Relaxed surfaces of Mo3Ta (Pm-3n)

Miller indices refer to the conventional cell with roughly a = 5.1 Å. A slab's termination, or an adsorbate's site, needn't be the most stable one. Unless it was free, the lattice is the bulk crystal's, which may come from another functional.

A (100) slab (36 Mo and 12 Ta atoms), relaxed in r2SCAN:
48
Lattice="7.1987 0 0 0 7.1987 0 0 0 30.1708" pbc="T T F"
Mo 1.8 1.8 7.713
Ta 0.019 0.019 8.623
Ta 3.58 3.58 8.623
Mo 4.491 0.94 8.895
Mo 6.307 2.659 8.895
Mo 0.94 4.491 8.895
Mo 2.659 6.307 8.895
Mo 5.399 5.399 9.755
Mo 1.8 1.8 10.068
Mo 6.321 0.881 11.258
Mo 4.478 2.718 11.258
Ta 7.187 3.611 11.316
Mo 2.718 4.478 11.258
Mo 0.881 6.321 11.258
Ta 3.611 7.187 11.316
Mo 5.399 5.399 12.475
Mo 1.8 1.8 12.638
Mo 4.506 0.899 13.82
Mo 6.292 2.7 13.82
Ta 3.609 3.609 13.802
Mo 0.899 4.506 13.82
Mo 2.7 6.292 13.82
Ta 7.19 7.19 13.802
Mo 5.399 5.399 15.044
Mo 1.8 1.8 15.127
Ta 3.59 0.009 16.369
Mo 6.3 0.907 16.351
Mo 4.499 2.693 16.351
Ta 0.009 3.59 16.369
Mo 2.693 4.499 16.351
Mo 0.907 6.3 16.351
Mo 5.399 5.399 17.533
Mo 1.8 1.8 17.696
Ta 0.012 0.012 18.855
Mo 4.481 0.878 18.913
Mo 6.318 2.721 18.913
Ta 3.588 3.588 18.855
Mo 0.878 4.481 18.913
Mo 2.721 6.318 18.913
Mo 5.399 5.399 20.103
Mo 1.8 1.8 20.416
Mo 6.259 0.891 21.275
Mo 4.539 2.708 21.275
Mo 2.708 4.539 21.275
Mo 0.891 6.259 21.275
Ta 7.179 3.619 21.547
Ta 3.619 7.179 21.547
Mo 5.399 5.399 22.458

A (100) slab (18 Mo and 6 Ta atoms), relaxed in r2SCAN with the first 8 atoms held:
24
Lattice="5.0903 0 0 0 5.0903 0 0 0 28.8982" pbc="T T F"
Mo 1.273 0 12.54
Mo 3.818 0 12.54
Ta 2.545 2.545 12.54
Mo 0 2.545 13.813
Ta 0 0 15.085
Mo 2.545 1.273 15.085
Mo 2.545 3.818 15.085
Mo 0 2.545 16.358
Ta 2.545 2.545 7.456
Mo 1.311 0 7.691
Mo 3.779 0 7.691
Mo 0 2.545 8.55
Ta 0 0 10.035
Mo 2.545 1.306 10.024
Mo 2.545 3.784 10.024
Mo 0 2.545 11.249
Ta 2.545 2.545 17.595
Mo 1.26 0 17.687
Mo 3.83 0 17.687
Mo 0 2.545 18.894
Mo 2.545 1.268 20.096
Mo 2.545 3.823 20.096
Ta 0 0 20.343
Mo 0 2.545 21.246

A (110) slab (18 Mo and 6 Ta atoms), relaxed in r2SCAN with the first 8 atoms held:
24
Lattice="5.0903 0 0 0 7.1987 0 0 0 24.7983" pbc="T T F"
Mo 1.273 1.8 11.049
Mo 3.818 1.8 11.049
Mo 0 4.499 11.949
Mo 2.545 6.299 11.949
Ta 0 0 12.849
Ta 2.545 3.599 12.849
Mo 2.545 0.9 13.749
Mo 0 2.7 13.749
Mo 1.273 5.399 7.659
Mo 3.818 5.399 7.659
Mo 0 0.813 8.402
Mo 2.545 2.787 8.402
Ta 2.545 0.093 9.191
Ta 0 3.506 9.191
Mo 2.545 4.512 10.152
Mo 0 6.286 10.152
Mo 1.273 5.399 14.584
Mo 3.818 5.399 14.584
Mo 0 0.831 15.528
Mo 2.545 2.768 15.528
Ta 2.545 0.146 16.53
Ta 0 3.453 16.53
Mo 2.545 4.838 17.028
Mo 0 5.96 17.028

A (210) slab (60 Mo and 20 Ta atoms), relaxed in r2SCAN:
80
Lattice="10.1805 0 0 0 11.3822 0 0 0 26.2822" pbc="T T F"
Ta 0 0.249 7.716
Mo 0 4.715 8.203
Mo 5.09 4.585 8.298
Ta 2.501 3.408 8.465
Ta 7.679 3.408 8.465
Mo 2.521 0.517 8.714
Mo 7.66 0.517 8.714
Mo 2.523 6.102 8.663
Mo 7.657 6.102 8.663
Mo 1.2 9.216 8.746
Mo 8.981 9.216 8.746
Mo 3.839 9.212 8.765
Mo 6.342 9.212 8.765
Mo 0 2.42 9.24
Mo 5.09 2.417 9.179
Ta 5.09 6.875 9.557
Ta 0 6.842 9.688
Mo 5.09 0.05 10.122
Mo 0 0.053 10.376
Mo 2.567 7.367 10.839
Mo 7.614 7.367 10.839
Mo 2.511 1.748 10.856
Mo 7.67 1.748 10.856
Mo 1.287 4.554 10.876
Mo 3.807 4.553 10.868
Mo 6.374 4.553 10.868
Mo 8.893 4.554 10.876
Ta 2.554 10.251 10.912
Ta 7.626 10.251 10.912
Mo 5.09 9.103 11.417
Mo 0 9.078 11.483
Ta 5.09 2.244 11.95
Ta 0 2.321 12.067
Mo 5.09 6.826 12.508
Mo 0 6.828 12.591
Mo 1.274 0.013 13.148
Mo 8.907 0.013 13.148
Ta 2.545 5.691 13.141
Ta 7.635 5.691 13.141
Mo 2.529 8.506 13.122
Mo 7.651 8.506 13.122
Mo 3.817 11.369 13.134
Mo 6.364 11.369 13.134
Mo 2.561 2.876 13.161
Mo 7.62 2.876 13.161
Mo 5.09 4.554 13.691
Mo 0 4.556 13.775
Ta 5.09 9.061 14.215
Ta 0 9.138 14.332
Mo 5.09 2.304 14.799
Mo 0 2.279 14.865
Ta 2.536 1.131 15.37
Ta 7.645 1.131 15.37
Mo 2.523 4.016 15.443
Mo 7.657 4.016 15.443
Mo 1.283 6.83 15.414
Mo 3.803 6.828 15.406
Mo 6.378 6.828 15.406
Mo 8.897 6.83 15.414
Mo 2.58 9.634 15.427
Mo 7.601 9.634 15.427
Mo 5.09 11.329 15.906
Mo 0 11.332 16.16
Ta 5.09 4.54 16.595
Ta 0 4.507 16.725
Mo 5.09 8.962 17.042
Mo 0 8.965 17.103
Mo 1.251 2.17 17.518
Mo 3.89 2.166 17.536
Mo 6.29 2.166 17.536
Mo 8.929 2.17 17.518
Mo 2.567 5.28 17.619
Mo 7.614 5.28 17.619
Mo 2.57 10.865 17.568
Mo 7.611 10.865 17.568
Ta 2.589 7.974 17.817
Ta 7.592 7.974 17.817
Mo 0 6.797 17.985
Mo 5.09 6.667 18.08
Ta 5.09 11.133 18.567

A (310) slab (84 Mo and 28 Ta atoms), relaxed in r2SCAN:
112
Lattice="5.0903 0 0 0 32.1937 0 0 0 26.1678" pbc="T T F"
Mo 1.207 29.871 7.755
Mo 3.883 29.871 7.755
Mo 2.545 16.643 8.046
Mo 2.545 0.352 8.094
Mo 0 4.428 8.107
Mo 0 20.476 8.111
Ta 2.545 3.21 8.17
Ta 2.545 19.349 8.188
Ta 0 27.429 8.305
Ta 0 11.516 8.449
Mo 0 2.128 8.733
Mo 2.545 5.886 8.711
Mo 2.545 22.022 8.734
Mo 0 18.161 8.765
Mo 1.209 8.936 9.175
Mo 3.881 8.936 9.175
Mo 1.247 25.017 9.251
Mo 3.844 25.017 9.251
Mo 2.545 11.529 9.45
Mo 2.545 27.705 9.351
Mo 0 31.9 9.394
Mo 0 15.777 9.482
Ta 2.545 14.387 9.562
Ta 0 6.465 9.739
Ta 0 22.541 9.748
Ta 2.545 30.581 9.96
Mo 2.545 1.26 10.323
Mo 0 13.383 10.268
Mo 2.545 17.311 10.305
Mo 0 29.399 10.346
Mo 1.282 4.02 10.678
Mo 3.808 4.02 10.678
Mo 1.283 20.115 10.676
Mo 3.807 20.115 10.676
Mo 2.545 6.81 11.022
Mo 2.545 22.937 11.043
Mo 0 10.88 11.084
Mo 0 27.013 11.108
Ta 0 1.608 11.495
Ta 2.545 9.651 11.494
Ta 0 17.723 11.511
Ta 2.545 25.799 11.566
Mo 2.545 12.505 11.823
Mo 0 8.412 11.866
Mo 0 24.536 11.894
Mo 2.545 28.565 11.886
Mo 1.295 15.269 12.175
Mo 3.796 15.269 12.175
Mo 1.272 31.378 12.311
Mo 3.818 31.378 12.311
Mo 0 6.025 12.646
Mo 0 22.121 12.647
Mo 2.545 2.045 12.747
Mo 2.545 18.152 12.745
Ta 2.545 4.829 13.084
Ta 0 12.893 13.05
Ta 2.545 20.926 13.084
Ta 0 28.959 13.118
Mo 2.545 7.614 13.421
Mo 2.545 23.7 13.422
Mo 0 3.633 13.522
Mo 0 19.731 13.521
Mo 1.272 10.474 13.857
Mo 3.818 10.474 13.857
Mo 1.295 26.583 13.993
Mo 3.796 26.583 13.993
Mo 0 1.246 14.302
Mo 2.545 13.287 14.282
Mo 0 17.316 14.273
Mo 2.545 29.347 14.344
Ta 2.545 16.053 14.602
Ta 2.545 0.007 14.674
Ta 0 8.05 14.672
Ta 0 24.129 14.656
Mo 2.545 2.848 15.146
Mo 0 14.839 15.059
Mo 2.545 18.915 15.125
Mo 0 30.972 15.083
Mo 1.282 5.638 15.49
Mo 3.808 5.638 15.49
Mo 1.283 21.737 15.492
Mo 3.807 21.737 15.492
Mo 2.545 8.398 15.845
Mo 0 12.453 15.822
Mo 2.545 24.541 15.863
Mo 0 28.469 15.9
Ta 2.545 11.271 16.208
Ta 0 3.193 16.429
Ta 0 19.311 16.42
Ta 2.545 27.465 16.606
Mo 0 26.075 16.685
Mo 2.545 30.323 16.718
Mo 0 9.952 16.774
Mo 2.545 14.147 16.816
Mo 1.247 16.835 16.917
Mo 3.844 16.835 16.917
Mo 1.209 0.722 16.993
Mo 3.881 0.722 16.993
Mo 0 7.531 17.435
Mo 2.545 19.83 17.433
Mo 0 23.69 17.402
Mo 2.545 3.772 17.456
Ta 0 30.336 17.719
Ta 0 14.422 17.862
Ta 2.545 6.448 17.998
Ta 2.545 22.502 17.98
Mo 0 5.23 18.061
Mo 2.545 9.306 18.073
Mo 0 21.376 18.056
Mo 2.545 25.208 18.121
Mo 1.207 11.981 18.413
Mo 3.883 11.981 18.413

A (211) slab (30 Mo and 10 Ta atoms), relaxed in r2SCAN:
40
Lattice="7.1987 0 0 0 8.8166 0 0 0 24.2514" pbc="T T F"
Mo 1.119 2.407 7.73
Mo 6.08 6.815 7.73
Ta 3.618 1.399 7.928
Ta 3.58 5.807 7.928
Mo 5.427 3.644 8.123
Mo 1.772 8.052 8.123
Mo 6.468 0.824 8.524
Mo 0.731 5.232 8.524
Mo 2.613 3.717 9.48
Mo 4.586 8.125 9.48
Mo 1.861 0.721 10.059
Ta 7.163 2.925 10.089
Mo 5.338 5.13 10.059
Ta 0.036 7.333 10.089
Mo 4.426 2.201 10.52
Mo 2.773 6.609 10.52
Mo 6.26 0.74 11.597
Mo 0.939 5.148 11.597
Ta 3.599 0 12.126
Mo 1.77 2.204 12.126
Ta 3.599 4.408 12.126
Mo 5.428 6.612 12.126
Mo 6.26 3.668 12.655
Mo 0.939 8.077 12.655
Mo 4.426 2.208 13.732
Mo 2.773 6.616 13.732
Ta 7.163 1.483 14.163
Mo 1.861 3.687 14.193
Ta 0.036 5.892 14.163
Mo 5.338 8.095 14.193
Mo 2.613 0.691 14.771
Mo 4.586 5.1 14.771
Mo 6.468 3.585 15.728
Mo 0.731 7.993 15.728
Mo 5.427 0.764 16.129
Mo 1.772 5.172 16.129
Ta 3.618 3.01 16.323
Ta 3.58 7.418 16.323
Mo 1.119 2.001 16.522
Mo 6.08 6.41 16.522

A (321) slab (48 Mo and 16 Ta atoms), relaxed in r2SCAN with the first 22 atoms held:
64
Lattice="8.8166 0 0 2.9389 10.9962 0 0 0 25.7835" pbc="T T F"
Mo 8.082 4.909 11.531
Mo 6.612 7.658 11.531
Mo 2.204 1.178 11.871
Mo 3.674 6.676 11.871
Ta 4.408 9.425 11.871
Ta 8.817 9.425 11.871
Mo 8.082 0.196 12.212
Mo 6.612 2.945 12.212
Mo 5.143 0.982 12.892
Mo 3.674 3.731 12.892
Mo 0.735 2.749 13.232
Ta 1.469 5.498 13.232
Ta 5.878 5.498 13.232
Mo 2.204 8.247 13.232
Mo 8.082 7.265 13.572
Mo 6.612 10.014 13.572
Mo 5.143 8.051 14.252
Mo 3.674 10.8 14.252
Ta 2.939 1.571 14.592
Ta 7.347 1.571 14.592
Mo 8.082 4.32 14.592
Mo 9.551 9.818 14.592
Mo 3.396 8.771 7.834
Ta 10.101 10.333 7.764
Ta 6.051 10.34 7.938
Mo 8.264 1.754 7.994
Mo 9.707 7.358 8.113
Mo 5.055 1.113 8.213
Mo 3.961 3.764 8.359
Mo 2.283 1.928 8.867
Mo 9.431 4.523 8.861
Ta 7.295 6.179 9.026
Ta 3.023 6.213 9.085
Mo 6.685 3.347 9.165
Mo 8.199 8.947 9.176
Mo 5.155 8.17 9.534
Mo 3.692 10.936 9.474
Mo 6.602 0.531 10.178
Mo 11.037 8.888 10.2
Mo 5.197 5.077 10.504
Mo 6.604 10.592 10.482
Ta 4.399 2.344 10.575
Ta 8.805 2.372 10.553
Mo 2.17 4.176 10.832
Mo 9.576 6.855 10.854
Mo 5.164 3.395 14.937
Mo 3.687 6.059 14.93
Mo 9.562 6.846 15.538
Mo 2.181 4.073 15.597
Mo 5.165 0.493 15.992
Mo 6.628 5.941 15.981
Ta 2.982 8.663 16.035
Ta 7.241 8.767 15.989
Mo 0.636 2.073 16.244
Mo 5.093 10.581 16.283
Mo 7.803 0.157 16.846
Mo 6.65 3.077 16.859
Mo 3.485 2.23 17.067
Mo 5.017 7.39 17.144
Ta 8.925 4.614 17.356
Ta 4.417 4.687 17.384
Mo 2.219 6.393 17.48
Mo 9.497 8.96 17.48
Mo 8.137 7.055 17.959
